Relaxed structures from a DFT study of Zr in place of Al at the 180° domain wall on (11-20) in wurtzite AlN

They can include metastable forms and reference structures, such as a clean host or a free molecule. Learned potentials proposed many of the starting structures, and made any amorphous part.

The defect with the wall at one place (Al119N120Zr, charge +1), relaxed in r2SCAN+rVV10:
240
Lattice="9.9454 0 0 0 10.7515 0 -0.0003 2.6871 23.3518" pbc="T T T"
N 2.797 2.966 0.815
Al 4.711 2.977 0.819
N 7.769 2.967 0.814
Al 9.683 2.977 0.818
N 0.311 4.738 0.815
Al 2.225 4.728 0.82
N 5.282 4.739 0.816
Al 7.196 4.728 0.819
N 2.797 8.342 0.816
N 7.768 8.343 0.816
Al 4.711 8.353 0.82
Al 9.683 8.353 0.819
N 0.311 10.114 0.81
Al 2.225 10.104 0.817
N 5.282 10.115 0.814
Al 7.196 10.104 0.817
N 2.81 0.274 2.341
Al 4.698 0.272 2.336
N 7.781 0.274 2.341
Al 9.67 0.272 2.327
N 0.322 2.055 2.342
Al 2.212 2.058 2.336
N 5.295 2.056 2.345
Al 7.184 2.058 2.335
N 2.809 5.649 2.345
Al 4.698 5.647 2.338
N 7.781 5.649 2.344
Al 9.671 5.647 2.335
N 0.323 7.43 2.341
Al 2.212 7.433 2.336
N 5.295 7.432 2.345
Al 7.184 7.433 2.336
N 2.805 2.957 3.893
Al 4.702 2.958 3.89
N 7.778 2.958 3.89
Al 9.675 2.958 3.885
N 0.319 4.747 3.889
Al 2.216 4.748 3.89
N 5.291 4.749 3.894
Al 7.188 4.748 3.888
N 2.806 8.332 3.892
Al 4.702 8.333 3.89
N 7.778 8.333 3.891
Al 9.675 8.332 3.883
N 0.321 10.122 3.876
Al 2.218 10.123 3.884
N 5.292 10.124 3.892
Al 7.187 10.123 3.884
N 0.32 2.057 5.439
Al 2.218 2.06 5.436
N 5.291 2.061 5.445
Al 7.188 2.062 5.432
N 2.806 5.644 5.445
Al 4.703 5.644 5.439
N 7.779 5.645 5.442
Al 9.676 5.642 5.431
N 0.321 7.431 5.433
Al 2.218 7.435 5.434
N 5.293 7.436 5.445
Al 7.19 7.436 5.434
N 2.81 11.023 5.437
Al 4.705 11.021 5.435
N 7.778 11.023 5.436
Al 9.675 11.021 5.409
N 2.801 2.953 6.999
Al 4.698 2.959 6.985
N 7.78 2.956 6.99
Al 9.676 2.956 6.976
N 0.319 4.74 6.986
Al 2.217 4.746 6.986
N 5.29 4.748 6.998
Al 7.186 4.747 6.981
N 2.807 8.332 6.994
Al 4.703 8.333 6.986
N 7.781 8.335 6.992
Al 9.679 8.331 6.968
N 0.326 10.123 6.95
Al 2.223 10.123 6.971
N 5.293 10.125 6.997
Al 7.186 10.121 6.972
N 5.291 2.059 8.544
Al 7.175 2.062 8.527
N 2.81 5.642 8.545
Al 4.697 5.649 8.544
Al 9.67 5.645 8.519
N 7.78 5.652 8.536
N 0.331 7.412 8.511
Al 2.221 7.425 8.535
N 5.295 7.437 8.546
Al 7.182 7.432 8.531
N 2.82 11.027 8.536
Al 4.713 11.026 8.543
N 7.783 11.027 8.532
Al 9.666 11.025 8.461
N 0.317 2.058 8.558
Al 2.218 2.064 8.551
N 0.333 10.036 9.928
Al 9.644 3.047 10.029
Al 9.679 8.283 10.028
Al 2.269 10.081 10.027
Al 7.213 10.093 10.045
N 2.804 2.963 10.091
Al 4.723 2.985 10.066
N 7.736 2.985 10.055
Al 2.229 4.734 10.074
N 0.31 4.777 10.067
N 5.274 4.753 10.084
Al 7.181 4.756 10.061
N 2.811 8.328 10.076
Al 4.729 8.346 10.078
N 7.773 8.329 10.073
N 5.309 10.124 10.093
Al 2.928 2.053 11.723
N 4.853 2.05 11.714
Al 7.8 2.132 11.714
N 9.733 2.244 11.719
Al 0.409 5.673 11.721
N 2.322 5.653 11.718
Al 5.382 5.666 11.725
N 7.302 5.654 11.714
Al 2.901 7.414 11.72
N 4.814 7.431 11.719
Al 7.865 7.42 11.723
N 9.788 7.45 11.718
Zr 0.225 11.031 11.703
N 2.339 11.018 11.696
Al 5.424 11.038 11.722
N 7.438 11.027 11.709
N 2.32 2.958 13.248
N 4.827 10.129 13.246
Al 0.432 3.026 13.289
Al 5.385 2.972 13.267
N 7.272 2.981 13.271
Al 2.91 4.756 13.251
N 4.796 4.753 13.252
Al 7.879 4.768 13.26
N 9.771 4.787 13.27
Al 0.429 8.273 13.297
N 2.318 8.335 13.254
Al 5.387 8.32 13.256
N 7.273 8.316 13.26
Al 2.929 10.113 13.26
Al 7.825 10.089 13.326
N 9.721 10.031 13.419
Al 2.904 2.063 14.816
N 4.796 2.066 14.806
Al 7.873 2.068 14.817
N 9.778 2.059 14.797
Al 0.423 5.644 14.837
N 2.318 5.642 14.807
Al 5.386 5.646 14.816
N 7.282 5.644 14.812
Al 2.907 7.433 14.821
N 4.799 7.439 14.809
Al 7.874 7.427 14.827
N 9.771 7.417 14.838
N 2.32 11.016 14.801
Al 5.38 11.03 14.828
N 7.273 11.031 14.83
Al 0.427 11.02 14.889
Al 0.415 2.955 16.374
N 2.311 2.955 16.356
Al 5.389 2.959 16.367
N 7.288 2.956 16.36
Al 2.905 4.747 16.366
N 4.8 4.748 16.358
Al 7.873 4.748 16.368
N 9.772 4.74 16.366
Al 0.415 8.33 16.384
N 2.312 8.333 16.359
Al 5.389 8.332 16.367
N 7.287 8.336 16.361
Al 2.905 10.12 16.373
N 4.798 10.124 16.361
Al 7.872 10.126 16.386
N 9.77 10.122 16.402
Al 2.903 2.061 17.917
N 4.8 2.061 17.908
Al 0.416 5.642 17.922
N 2.313 5.644 17.908
Al 5.389 5.645 17.916
N 7.286 5.645 17.91
Al 2.902 7.435 17.918
N 4.8 7.436 17.909
Al 7.875 7.435 17.921
N 9.771 7.431 17.919
Al 0.419 11.021 17.944
N 2.315 11.022 17.912
Al 5.387 11.021 17.921
N 7.282 11.023 17.92
Al 7.874 12.812 17.92
N 9.772 12.809 17.913
Al 0.417 2.958 19.466
N 2.314 2.957 19.459
Al 5.39 2.958 19.463
N 7.286 2.958 19.461
Al 2.904 4.747 19.463
N 4.8 4.748 19.459
Al 7.876 4.748 19.464
N 9.773 4.747 19.463
Al 0.417 8.331 19.47
N 2.314 8.332 19.461
Al 5.389 8.333 19.464
N 7.286 8.333 19.462
Al 2.905 10.122 19.467
N 4.8 10.123 19.462
Al 7.875 10.123 19.471
N 9.772 10.121 19.476
Al 0.421 5.647 21.018
N 2.311 5.649 21.008
Al 5.394 5.647 21.016
N 7.283 5.649 21.008
Al 2.908 7.433 21.017
N 4.797 7.431 21.008
Al 7.88 7.433 21.018
N 9.769 7.43 21.012
Al 0.422 11.023 21.025
N 2.311 11.025 21.01
Al 5.394 11.023 21.018
N 7.282 11.026 21.012
Al 2.908 12.809 21.015
N 4.797 12.807 21.007
Al 7.88 12.809 21.017
N 9.77 12.806 21.009
Al 0.41 2.977 22.532
N 2.324 2.966 22.536
Al 5.381 2.977 22.533
N 7.295 2.966 22.537
Al 2.896 4.728 22.533
N 4.81 4.739 22.538
Al 7.867 4.728 22.534
N 9.782 4.738 22.538
N 2.324 8.341 22.538
N 7.295 8.341 22.538
Al 0.409 8.352 22.536
Al 5.381 8.352 22.534
Al 2.896 10.103 22.535
N 4.81 10.114 22.539
Al 7.867 10.103 22.536
N 9.782 10.113 22.542

The defect with the wall at one place (Al119N120Zr, charge +1), relaxed in r2SCAN+rVV10:
240
Lattice="9.9454 0 0 0 10.7515 0 -0.0003 2.6871 23.3518" pbc="T T T"
N 2.805 2.966 0.817
Al 4.719 2.977 0.821
N 7.776 2.966 0.817
Al 9.691 2.977 0.82
N 0.318 4.738 0.818
Al 2.233 4.728 0.822
N 5.29 4.739 0.818
Al 7.204 4.728 0.822
N 2.805 8.342 0.818
N 7.776 8.342 0.819
Al 4.719 8.353 0.821
Al 9.69 8.353 0.822
N 0.318 10.114 0.812
Al 2.233 10.104 0.819
N 5.29 10.115 0.816
Al 7.204 10.104 0.82
N 2.817 0.275 2.342
Al 4.706 0.272 2.337
N 7.788 0.274 2.345
Al 9.678 0.272 2.33
N 0.33 2.056 2.345
Al 2.22 2.058 2.337
N 5.303 2.056 2.347
Al 7.192 2.058 2.339
N 2.817 5.65 2.347
Al 4.706 5.647 2.339
N 7.789 5.649 2.347
Al 9.678 5.647 2.337
N 0.33 7.43 2.344
Al 2.22 7.433 2.338
N 5.303 7.432 2.347
Al 7.192 7.433 2.339
N 2.813 2.958 3.893
Al 4.71 2.958 3.891
N 7.786 2.957 3.895
Al 9.683 2.958 3.888
N 0.327 4.747 3.892
Al 2.224 4.748 3.891
N 5.299 4.749 3.896
Al 7.196 4.748 3.892
N 2.814 8.333 3.893
Al 4.71 8.333 3.891
N 7.786 8.332 3.895
Al 9.683 8.332 3.885
N 0.328 10.122 3.879
Al 2.225 10.123 3.884
N 5.3 10.124 3.893
Al 7.195 10.123 3.888
N 0.328 2.058 5.441
Al 2.226 2.061 5.434
N 5.3 2.061 5.447
Al 7.196 2.062 5.438
N 2.814 5.646 5.445
Al 4.711 5.645 5.439
N 7.786 5.644 5.447
Al 9.684 5.642 5.433
N 0.328 7.432 5.436
Al 2.225 7.436 5.435
N 5.3 7.436 5.447
Al 7.197 7.435 5.438
N 2.817 11.024 5.435
Al 4.713 11.022 5.434
N 7.785 11.022 5.443
Al 9.681 11.022 5.411
N 2.812 2.957 6.995
Al 4.71 2.959 6.988
N 7.789 2.955 6.999
Al 9.684 2.956 6.98
N 0.328 4.74 6.989
Al 2.227 4.748 6.987
N 5.299 4.748 6.997
Al 7.195 4.747 6.989
N 2.813 8.336 6.994
Al 4.711 8.333 6.988
N 7.788 8.333 6.997
Al 9.685 8.33 6.972
N 0.329 10.123 6.953
Al 2.227 10.126 6.969
N 5.302 10.124 6.994
Al 7.195 10.121 6.983
Al 2.227 2.068 8.538
N 5.303 2.066 8.549
Al 7.196 2.064 8.539
N 2.818 5.644 8.543
Al 4.713 5.646 8.539
N 7.781 5.642 8.549
Al 9.677 5.644 8.518
N 0.329 7.417 8.518
Al 2.226 7.427 8.528
N 5.3 7.44 8.547
Al 7.193 7.433 8.534
N 2.827 11.031 8.526
Al 4.72 11.03 8.527
Al 9.673 11.02 8.466
N 0.322 2.059 8.558
N 7.779 11.016 8.555
N 0.379 10.031 9.937
Al 2.275 10.09 10.029
N 2.828 2.981 10.085
Al 4.714 2.972 10.088
N 7.78 2.959 10.107
Al 9.668 3.026 10.066
N 0.328 4.787 10.085
Al 2.221 4.768 10.096
N 5.303 4.753 10.103
Al 7.189 4.757 10.105
N 2.827 8.317 10.096
Al 4.713 8.32 10.1
N 7.782 8.335 10.102
Al 9.671 8.274 10.058
N 5.272 10.129 10.109
Al 7.17 10.113 10.095
Al 2.3 2.132 11.641
N 5.246 2.051 11.641
Al 7.171 2.054 11.632
N 0.366 2.244 11.636
N 2.798 5.654 11.641
Al 4.718 5.666 11.631
N 7.778 5.653 11.638
Al 9.69 5.673 11.634
Al 2.234 7.42 11.632
N 5.286 7.431 11.636
Al 7.198 7.414 11.635
N 0.311 7.45 11.637
N 2.663 11.027 11.646
Al 4.676 11.039 11.633
N 7.759 11.018 11.659
Zr 9.873 11.031 11.652
Al 0.456 3.047 13.326
N 2.363 2.985 13.299
Al 5.377 2.985 13.289
N 7.296 2.963 13.264
Al 7.871 4.734 13.281
Al 2.919 4.756 13.294
N 4.826 4.753 13.271
N 9.79 4.777 13.288
Al 0.421 8.283 13.327
N 2.327 8.329 13.282
Al 5.372 8.346 13.277
N 7.29 8.328 13.279
Al 2.887 10.093 13.309
N 4.791 10.124 13.261
Al 7.831 10.081 13.327
N 9.766 10.037 13.426
Al 2.925 2.062 14.828
N 4.809 2.059 14.81
Al 7.882 2.064 14.803
N 9.783 2.058 14.797
Al 0.43 5.645 14.835
Al 5.403 5.649 14.811
N 7.29 5.642 14.81
N 2.321 5.652 14.819
Al 2.918 7.433 14.824
N 4.805 7.436 14.808
Al 7.879 7.425 14.82
N 9.769 7.412 14.843
N 2.317 11.027 14.822
Al 5.388 11.026 14.812
N 7.28 11.027 14.819
Al 0.434 11.026 14.894
Al 0.424 2.956 16.379
N 2.32 2.956 16.365
Al 5.402 2.959 16.369
N 7.299 2.953 16.355
Al 2.914 4.747 16.373
N 4.81 4.748 16.357
Al 7.883 4.746 16.369
N 9.781 4.74 16.368
Al 0.421 8.331 16.387
N 2.319 8.334 16.363
Al 5.397 8.333 16.369
N 7.293 8.332 16.361
Al 2.914 10.121 16.382
N 4.808 10.125 16.357
Al 7.877 10.123 16.383
N 9.774 10.123 16.404
Al 2.912 2.062 17.922
N 4.809 2.061 17.909
Al 0.424 5.641 17.924
N 2.322 5.645 17.913
Al 5.397 5.644 17.916
N 7.294 5.644 17.91
Al 2.91 7.435 17.921
N 4.807 7.435 17.909
Al 7.882 7.434 17.921
N 9.779 7.431 17.922
Al 0.425 11.02 17.946
N 2.322 11.022 17.919
Al 5.395 11.021 17.919
N 7.29 11.022 17.918
Al 7.882 12.811 17.918
N 9.78 12.808 17.915
Al 0.425 2.958 19.469
N 2.322 2.957 19.464
Al 5.398 2.958 19.465
N 7.295 2.957 19.461
Al 2.912 4.748 19.467
N 4.809 4.748 19.461
Al 7.884 4.747 19.465
N 9.781 4.746 19.466
Al 0.425 8.331 19.473
N 2.322 8.332 19.464
Al 5.397 8.332 19.465
N 7.294 8.332 19.463
Al 2.913 10.122 19.471
N 4.808 10.123 19.462
Al 7.882 10.122 19.471
N 9.779 10.121 19.478
Al 0.429 5.646 21.02
N 2.319 5.649 21.011
Al 5.402 5.647 21.017
N 7.291 5.648 21.01
Al 2.916 7.433 21.019
N 4.805 7.431 21.01
Al 7.888 7.432 21.019
N 9.777 7.429 21.015
Al 0.429 11.023 21.027
N 2.319 11.025 21.013
Al 5.402 11.023 21.019
N 7.29 11.025 21.013
Al 2.916 12.809 21.019
N 4.806 12.807 21.009
Al 7.888 12.809 21.018
N 9.778 12.806 21.011
Al 0.417 2.977 22.534
N 2.331 2.966 22.539
Al 5.389 2.977 22.535
N 7.303 2.966 22.539
Al 2.904 4.728 22.536
N 4.818 4.739 22.539
Al 7.875 4.728 22.536
N 9.789 4.738 22.54
N 2.331 8.341 22.541
N 7.303 8.341 22.54
Al 0.416 8.351 22.538
Al 5.389 8.352 22.536
Al 2.904 10.103 22.538
N 4.818 10.114 22.54
Al 7.875 10.103 22.538
N 9.789 10.113 22.544

The defect with the wall at one place (Al119N120Zr, charge +1), relaxed in r2SCAN+rVV10:
240
Lattice="9.9454 0 0 0 10.7515 0 -0.0003 2.6871 23.3518" pbc="T T T"
N 2.805 2.966 0.817
Al 4.719 2.978 0.822
N 7.777 2.966 0.818
Al 9.691 2.977 0.821
N 0.318 4.739 0.818
Al 2.233 4.728 0.822
N 5.291 4.74 0.818
Al 7.205 4.728 0.822
N 2.805 8.342 0.819
N 7.776 8.342 0.818
Al 4.72 8.353 0.823
Al 9.691 8.353 0.821
N 0.318 10.114 0.813
Al 2.233 10.104 0.82
N 5.291 10.116 0.817
Al 7.205 10.104 0.82
N 2.816 0.274 2.344
Al 4.705 0.272 2.338
N 7.788 0.274 2.346
Al 9.677 0.272 2.332
N 0.329 2.056 2.346
Al 2.219 2.058 2.338
N 5.302 2.057 2.349
Al 7.191 2.058 2.34
N 2.816 5.649 2.348
Al 4.705 5.647 2.34
N 7.788 5.649 2.348
Al 9.678 5.647 2.338
N 0.33 7.43 2.345
Al 2.219 7.433 2.339
N 5.302 7.432 2.349
Al 7.191 7.433 2.34
N 2.811 2.957 3.895
Al 4.708 2.958 3.893
N 7.784 2.957 3.897
Al 9.681 2.958 3.89
N 0.325 4.747 3.893
Al 2.222 4.748 3.892
N 5.297 4.749 3.897
Al 7.194 4.748 3.893
N 2.812 8.333 3.895
Al 4.708 8.333 3.893
N 7.784 8.332 3.896
Al 9.681 8.332 3.887
N 0.325 10.122 3.883
Al 2.223 10.123 3.887
N 5.298 10.124 3.894
Al 7.193 10.123 3.889
N 0.324 2.058 5.444
Al 2.223 2.061 5.437
N 5.297 2.061 5.448
Al 7.193 2.062 5.44
N 2.811 5.645 5.446
Al 4.708 5.645 5.441
N 7.784 5.644 5.448
Al 9.681 5.642 5.435
N 0.325 7.432 5.439
Al 2.223 7.436 5.437
N 5.297 7.436 5.448
Al 7.194 7.435 5.439
N 2.813 11.023 5.439
Al 4.709 11.022 5.436
N 7.782 11.022 5.444
Al 9.678 11.022 5.416
N 2.808 2.956 6.997
Al 4.706 2.958 6.99
N 7.783 2.955 7.001
Al 9.679 2.956 6.983
N 0.324 4.742 6.992
Al 2.223 4.748 6.988
N 5.296 4.747 6.999
Al 7.191 4.747 6.99
N 2.809 8.335 6.996
Al 4.706 8.333 6.99
N 7.783 8.334 6.997
Al 9.68 8.33 6.974
N 0.324 10.122 6.962
Al 2.222 10.125 6.975
N 5.296 10.125 6.997
Al 7.19 10.122 6.982
Al 2.22 2.067 8.541
Al 7.19 2.064 8.544
N 2.813 5.645 8.544
Al 4.708 5.645 8.542
N 7.78 5.644 8.549
Al 9.676 5.645 8.523
N 0.324 7.422 8.522
Al 2.222 7.43 8.533
N 5.296 7.438 8.549
Al 7.189 7.433 8.537
N 2.812 11.029 8.533
Al 4.703 11.028 8.53
Al 9.671 11.02 8.477
N 0.315 2.059 8.559
N 5.297 2.063 8.552
N 7.776 11.017 8.554
N 0.367 10.051 9.971
N 2.813 2.971 10.09
Al 4.704 2.971 10.086
N 7.776 2.956 10.112
Al 9.67 3.022 10.068
N 0.323 4.787 10.091
Al 2.222 4.765 10.093
N 5.295 4.756 10.105
Al 7.188 4.759 10.099
N 2.812 8.313 10.101
Al 4.704 8.315 10.098
N 7.775 8.334 10.103
Al 9.67 8.277 10.061
Al 2.271 10.098 10.053
N 5.25 10.126 10.105
Al 7.139 10.108 10.071
Al 2.271 2.125 11.665
N 5.256 2.064 11.659
Al 7.138 2.094 11.665
N 0.375 2.228 11.661
N 2.809 5.649 11.657
Al 4.702 5.647 11.661
N 7.788 5.649 11.656
Al 9.677 5.657 11.659
Al 2.218 7.434 11.661
N 5.301 7.434 11.656
Al 7.188 7.431 11.662
N 0.321 7.451 11.653
N 2.725 11.028 11.662
Al 4.67 11.025 11.663
N 7.681 11.02 11.662
Zr 9.748 11.027 11.672
N 2.809 2.986 13.213
Al 4.717 2.994 13.204
N 7.773 2.966 13.191
Al 9.684 3.047 13.228
Al 7.201 4.74 13.191
N 0.315 4.788 13.206
Al 2.233 4.751 13.2
N 5.29 4.751 13.19
N 2.809 8.318 13.197
Al 4.715 8.33 13.192
N 7.771 8.337 13.196
Al 9.687 8.288 13.227
N 5.231 10.119 13.202
Al 7.138 10.077 13.215
N 0.368 10.03 13.334
Al 2.297 10.083 13.252
Al 7.869 2.031 14.835
N 9.795 2.046 14.815
N 4.829 2.064 14.828
N 7.304 5.646 14.829
N 2.338 5.655 14.839
Al 5.391 5.662 14.841
N 4.829 7.429 14.832
N 7.291 11.019 14.821
Al 2.919 2.059 14.851
Al 0.425 5.669 14.861
Al 2.915 7.412 14.85
Al 7.863 7.409 14.852
N 9.776 7.414 14.857
Al 0.459 11.046 14.914
N 2.365 11.042 14.853
Al 5.371 11.047 14.852
Al 0.432 2.959 16.368
N 2.321 2.963 16.366
Al 5.411 2.962 16.367
N 7.301 2.954 16.357
Al 2.921 4.747 16.369
N 4.811 4.744 16.362
Al 7.891 4.743 16.362
N 9.781 4.738 16.365
Al 0.43 8.335 16.374
N 2.322 8.34 16.361
Al 5.406 8.334 16.369
N 7.294 8.338 16.366
Al 2.93 10.12 16.387
N 4.813 10.12 16.371
Al 7.887 10.121 16.365
N 9.779 10.121 16.389
Al 2.916 2.061 17.923
N 4.814 2.061 17.909
Al 0.428 5.643 17.923
N 2.325 5.645 17.912
Al 5.402 5.645 17.919
N 7.3 5.643 17.908
Al 2.914 7.435 17.922
N 4.811 7.436 17.911
Al 7.888 7.434 17.922
N 9.786 7.434 17.916
Al 0.429 11.021 17.941
N 2.326 11.022 17.92
Al 5.405 11.022 17.926
N 7.3 11.021 17.911
Al 7.889 12.811 17.919
N 9.787 12.81 17.91
Al 0.429 2.958 19.466
N 2.326 2.958 19.463
Al 5.402 2.958 19.464
N 7.299 2.956 19.46
Al 2.915 4.748 19.466
N 4.812 4.748 19.462
Al 7.887 4.747 19.464
N 9.784 4.747 19.464
Al 0.428 8.331 19.469
N 2.326 8.333 19.464
Al 5.401 8.332 19.466
N 7.298 8.332 19.463
Al 2.916 10.123 19.472
N 4.813 10.124 19.465
Al 7.887 10.122 19.467
N 9.783 10.121 19.473
Al 0.432 5.646 21.019
N 2.321 5.649 21.011
Al 5.405 5.647 21.018
N 7.294 5.648 21.009
Al 2.918 7.433 21.019
N 4.808 7.431 21.011
Al 7.89 7.433 21.019
N 9.78 7.43 21.012
Al 0.432 11.023 21.024
N 2.322 11.025 21.014
Al 5.405 11.023 21.021
N 7.294 11.025 21.011
Al 2.919 12.809 21.019
N 4.808 12.807 21.009
Al 7.891 12.809 21.017
N 9.781 12.807 21.009
Al 0.419 2.977 22.534
N 2.333 2.966 22.539
Al 5.391 2.977 22.535
N 7.305 2.965 22.539
Al 2.905 4.728 22.536
N 4.82 4.739 22.54
Al 7.877 4.727 22.535
N 9.791 4.739 22.54
N 2.333 8.341 22.541
N 7.305 8.341 22.541
Al 0.418 8.352 22.537
Al 5.391 8.352 22.537
Al 2.905 10.103 22.538
N 4.82 10.115 22.541
Al 7.877 10.103 22.537
N 9.791 10.113 22.543

The defect with the wall at one place (Al119N120Zr, charge +1), relaxed in r2SCAN+rVV10:
240
Lattice="9.9454 0 0 0 10.7515 0 -0.0003 2.6871 23.3518" pbc="T T T"
N 2.805 2.966 0.817
Al 4.719 2.977 0.821
N 7.777 2.966 0.818
Al 9.691 2.978 0.821
N 0.318 4.739 0.818
Al 2.233 4.728 0.822
N 5.291 4.74 0.818
Al 7.205 4.728 0.822
N 2.805 8.342 0.818
N 7.777 8.342 0.819
Al 4.719 8.353 0.822
Al 9.691 8.353 0.822
N 0.318 10.115 0.813
Al 2.233 10.104 0.819
N 5.291 10.115 0.816
Al 7.205 10.104 0.82
N 2.816 0.274 2.344
Al 4.705 0.272 2.338
N 7.788 0.274 2.346
Al 9.677 0.272 2.332
N 0.329 2.056 2.346
Al 2.219 2.058 2.338
N 5.302 2.057 2.348
Al 7.191 2.058 2.34
N 2.816 5.649 2.348
Al 4.705 5.647 2.34
N 7.788 5.649 2.348
Al 9.678 5.647 2.338
N 0.33 7.431 2.345
Al 2.219 7.433 2.339
N 5.302 7.432 2.349
Al 7.191 7.433 2.34
N 2.811 2.958 3.894
Al 4.708 2.958 3.893
N 7.784 2.957 3.897
Al 9.681 2.959 3.889
N 0.325 4.747 3.893
Al 2.222 4.748 3.892
N 5.298 4.749 3.897
Al 7.194 4.748 3.893
N 2.811 8.333 3.895
Al 4.708 8.333 3.893
N 7.784 8.333 3.896
Al 9.681 8.332 3.887
N 0.326 10.122 3.882
Al 2.223 10.123 3.886
N 5.298 10.124 3.894
Al 7.193 10.123 3.889
N 0.324 2.059 5.444
Al 2.223 2.061 5.436
N 5.297 2.061 5.448
Al 7.193 2.062 5.44
N 2.811 5.646 5.447
Al 4.708 5.645 5.441
N 7.784 5.645 5.449
Al 9.681 5.643 5.435
N 0.325 7.433 5.439
Al 2.223 7.436 5.437
N 5.297 7.436 5.449
Al 7.194 7.436 5.439
N 2.813 11.023 5.439
Al 4.709 11.022 5.436
N 7.782 11.023 5.444
Al 9.678 11.022 5.415
N 2.808 2.956 6.996
Al 4.706 2.959 6.99
N 7.784 2.955 7.001
Al 9.679 2.957 6.982
N 0.324 4.742 6.992
Al 2.223 4.748 6.989
N 5.296 4.748 6.999
Al 7.191 4.748 6.991
N 2.809 8.335 6.997
Al 4.707 8.333 6.991
N 7.783 8.334 6.998
Al 9.68 8.331 6.975
N 0.324 10.122 6.961
Al 2.222 10.125 6.974
N 5.296 10.125 6.996
Al 7.19 10.122 6.982
Al 2.22 2.067 8.54
Al 7.19 2.066 8.544
N 2.813 5.645 8.545
Al 4.708 5.645 8.543
N 7.78 5.645 8.55
Al 9.675 5.645 8.524
N 0.324 7.422 8.524
Al 2.222 7.429 8.534
N 5.296 7.438 8.55
Al 7.189 7.434 8.537
N 2.813 11.029 8.531
Al 4.704 11.029 8.529
Al 9.67 11.021 8.474
N 0.315 2.06 8.559
N 5.297 2.064 8.552
N 7.776 11.018 8.554
N 0.37 10.05 9.966
N 2.813 2.972 10.089
Al 4.705 2.97 10.088
N 7.776 2.96 10.111
Al 9.671 3.022 10.069
N 0.322 4.788 10.092
Al 2.222 4.766 10.095
N 5.295 4.756 10.106
Al 7.189 4.763 10.102
N 2.813 8.313 10.102
Al 4.705 8.314 10.101
N 7.776 8.337 10.104
Al 9.671 8.276 10.064
Al 2.274 10.098 10.052
N 5.251 10.126 10.104
Al 7.14 10.11 10.074
Al 2.274 2.124 11.659
N 5.252 2.068 11.66
Al 7.141 2.097 11.659
N 0.37 2.228 11.66
N 2.804 5.645 11.66
Al 4.704 5.645 11.659
N 7.784 5.648 11.661
Al 9.68 5.656 11.659
Al 2.22 7.436 11.66
N 5.296 7.439 11.661
Al 7.19 7.436 11.659
N 0.315 7.46 11.662
N 2.719 11.021 11.662
Al 4.676 11.022 11.66
N 7.685 11.02 11.662
Zr 9.754 11.022 11.663
N 2.82 2.977 13.229
Al 4.704 2.973 13.235
N 7.783 2.961 13.208
N 0.328 4.783 13.226
Al 2.22 4.764 13.228
N 5.301 4.752 13.211
Al 7.188 4.758 13.222
N 2.819 8.316 13.219
Al 4.703 8.317 13.224
N 7.782 8.339 13.217
N 5.259 10.122 13.216
Al 9.67 3.023 13.256
Al 9.669 8.279 13.264
Al 2.272 10.095 13.276
Al 7.141 10.107 13.254
N 0.378 10.045 13.363
Al 7.206 2.042 14.749
N 0.315 2.054 14.739
N 5.296 2.056 14.745
N 5.291 7.429 14.749
N 7.778 11.023 14.748
Al 2.237 2.05 14.752
N 7.775 5.649 14.751
N 2.81 5.653 14.753
Al 4.722 5.664 14.751
Al 9.688 5.663 14.77
N 0.32 7.411 14.778
Al 2.235 7.41 14.762
Al 7.2 7.41 14.756
N 2.814 11.042 14.768
Al 4.72 11.05 14.764
Al 9.691 11.044 14.823
Al 0.42 2.977 16.4
N 2.332 2.965 16.381
Al 5.396 2.976 16.393
N 7.311 2.959 16.379
Al 2.909 4.728 16.393
N 4.825 4.738 16.379
Al 7.873 4.725 16.396
N 9.788 4.733 16.387
N 2.336 8.347 16.383
Al 5.39 8.349 16.394
N 7.306 8.335 16.381
Al 0.422 8.353 16.407
Al 2.914 10.106 16.406
N 4.829 10.116 16.384
Al 7.865 10.097 16.407
N 9.78 10.112 16.419
Al 0.432 5.644 17.917
N 2.322 5.648 17.91
Al 5.404 5.646 17.914
N 7.294 5.647 17.913
Al 2.918 7.433 17.916
N 4.808 7.431 17.912
Al 7.891 7.431 17.917
N 9.782 7.429 17.918
Al 0.433 11.023 17.936
N 2.323 11.026 17.919
Al 5.404 11.024 17.92
N 7.292 11.025 17.919
Al 2.919 12.811 17.915
N 4.808 12.808 17.91
Al 7.891 12.808 17.916
N 9.782 12.805 17.914
Al 0.429 2.958 19.468
N 2.326 2.956 19.46
Al 5.402 2.958 19.465
N 7.299 2.955 19.46
Al 2.915 4.747 19.465
N 4.812 4.748 19.46
Al 7.888 4.746 19.467
N 9.785 4.748 19.462
Al 0.429 8.332 19.471
N 2.326 8.331 19.462
Al 5.402 8.332 19.467
N 7.299 8.331 19.461
Al 2.916 10.122 19.472
N 4.812 10.123 19.463
Al 7.888 10.121 19.471
N 9.784 10.122 19.473
Al 0.431 5.646 21.018
N 2.322 5.649 21.009
Al 5.404 5.646 21.017
N 7.294 5.648 21.01
Al 2.918 7.433 21.018
N 4.808 7.431 21.01
Al 7.89 7.433 21.018
N 9.78 7.43 21.013
Al 0.432 11.022 21.024
N 2.322 11.025 21.013
Al 5.404 11.022 21.019
N 7.293 11.024 21.012
Al 2.918 12.809 21.017
N 4.808 12.807 21.009
Al 7.89 12.809 21.017
N 9.78 12.806 21.01
Al 0.419 2.977 22.534
N 2.333 2.966 22.538
Al 5.391 2.977 22.535
N 7.305 2.965 22.539
Al 2.905 4.728 22.535
N 4.819 4.739 22.54
Al 7.877 4.727 22.536
N 9.791 4.739 22.54
N 2.333 8.341 22.54
N 7.305 8.34 22.541
Al 0.418 8.352 22.537
Al 5.391 8.352 22.537
Al 2.905 10.103 22.538
N 4.819 10.114 22.541
Al 7.877 10.103 22.538
N 9.791 10.113 22.543
